Relaxed crystal structures

C3NBr (P21/m), relaxed in r2SCAN+D4:
{"group": "P2_1/m", "cell": {"a": 5.071, "b": 6.13, "c": 6.091, "beta": 83.95}, "sites": [["C", "2e", 0.04, 0.25, 0.2624], ["C", "2e", 0.7235, 0.25, 0.9609], ["C", "2e", 0.8916, 0.25, 0.1187], ["N", "2e", 0.5787, 0.25, 0.8251], ["Br", "2e", 0.2514, 0.25, 0.4745]]}

NO3Br (Cmc21), relaxed in r2SCAN+D4:
{"group": "Cmc2_1", "cell": {"a": 5.765, "b": 4.915, "c": 11.448}, "sites": [["N", "4a", 0, 0.0675, 0], ["Br", "4a", 0, 0.0152, 0.2425], ["O", "4a", 0, 0.1755, 0.5032], ["O", "4a", 0, 0.2144, 0.9103], ["O", "4a", 0, 0.2213, 0.0967]]}

NO3Br (Cmc21), relaxed in vdW-DF2:
{"group": "Cmc2_1", "cell": {"a": 5.907, "b": 4.945, "c": 12.177}, "sites": [["N", "4a", 0, 0.0752, 0], ["Br", "4a", 0, 0.0332, 0.2353], ["O", "4a", 0, 0.1688, 0.5063], ["O", "4a", 0, 0.2241, 0.9178], ["O", "4a", 0, 0.2421, 0.1004]]}

CH3Br (Cmc21), relaxed in r2SCAN+D4:
{"group": "Cmc2_1", "cell": {"a": 6.548, "b": 5.248, "c": 7.663}, "sites": [["Br", "4a", 0, 0.1222, 0.25], ["C", "4a", 0, 0.3844, 0.0686], ["H", "4a", 0, 0.5675, 0.134], ["H", "8b", 0.1375, 0.3573, 0.9919]]}

(Br2)(NH3)2 (R-3m), relaxed in r2SCAN+D4:
{"group": "R-3m", "cell": {"a": 6.273, "c": 11.017}, "sites": [["Br", "6c", 0, 0, 0.112], ["N", "6c", 0, 0, 0.3459], ["H", "18h", 0.9124, 0.0876, 0.3779]]}

(Br2)(NH3)2 (R3m), relaxed in r2SCAN+D4:
{"group": "R3m", "cell": {"a": 6.268, "c": 11.073}, "sites": [["Br", "3a", 0, 0, 0.113], ["Br", "3a", 0, 0, 0.8896], ["N", "3a", 0, 0, 0.3314], ["N", "3a", 0, 0, 0.6385], ["H", "9b", 0.9119, 0.0881, 0.3622], ["H", "9b", 0.0873, 0.9127, 0.6057]]}

(Br2)(NH3)2 (R-3m), relaxed in rev-vdW-DF2:
{"group": "R-3m", "cell": {"a": 6.257, "c": 11.045}, "sites": [["N", "6c", 0, 0, 0.1534], ["H", "18h", 0.089, 0.911, 0.1214], ["Br", "6c", 0, 0, 0.3863]]}

(Br2)(NH3)2 (R-3m), relaxed in vdW-DF2:
{"group": "R-3m", "cell": {"a": 6.474, "c": 11.387}, "sites": [["Br", "6c", 0, 0, 0.1128], ["N", "6c", 0, 0, 0.3484], ["H", "18h", 0.9145, 0.0855, 0.3791]]}

HBrO3 (Cc), relaxed in r2SCAN+D4:
{"group": "Cc", "cell": {"a": 9.287, "b": 4.807, "c": 6.522, "beta": 118.27}, "sites": [["Br", "4a", 0, 0.271, 0], ["O", "4a", 0.9159, 0.5538, 0.8542], ["O", "4a", 0.0928, 0.1234, 0.872], ["O", "4a", 0.8134, 0.0683, 0.8989], ["H", "4a", 0.8473, 0.8707, 0.9129]]}

(Br2)(NH3)2 (C2/m), relaxed in r2SCAN+D4:
{"group": "C2/m", "cell": {"a": 9.64, "b": 5.609, "c": 4.702, "beta": 95.16}, "sites": [["N", "4i", 0.1718, 0, 0.394], ["H", "4i", 0.1922, 0, 0.6094], ["H", "8j", 0.1155, 0.1472, 0.335], ["Br", "4i", 0.3931, 0, 0.1267]]}

(Br2)(NH3)2 (Cm), relaxed in r2SCAN+D4:
{"group": "Cm", "cell": {"a": 10.759, "b": 5.525, "c": 6.59, "beta": 117.64}, "sites": [["Br", "2a", 0, 0, 0], ["Br", "2a", 0.2932, 0, 0.1813], ["N", "2a", 0.4994, 0, 0.2964], ["N", "2a", 0.6114, 0, 0.7565], ["H", "2a", 0.5494, 0, 0.4847], ["H", "4b", 0.5205, 0.1525, 0.2287], ["H", "2a", 0.718, 0, 0.8409], ["H", "4b", 0.579, 0.1477, 0.8112]]}

(Br2)(NH3)2 (Cm), relaxed in rev-vdW-DF2:
{"group": "Cm", "cell": {"a": 10.751, "b": 5.548, "c": 6.69, "beta": 116.76}, "sites": [["Br", "2a", 0, 0, 0], ["Br", "2a", 0.2881, 0, 0.1794], ["N", "2a", 0.4977, 0, 0.2951], ["N", "2a", 0.6086, 0, 0.7524], ["H", "2a", 0.5462, 0, 0.4792], ["H", "4b", 0.5196, 0.1535, 0.2281], ["H", "2a", 0.7156, 0, 0.8351], ["H", "4b", 0.5756, 0.1487, 0.807]]}
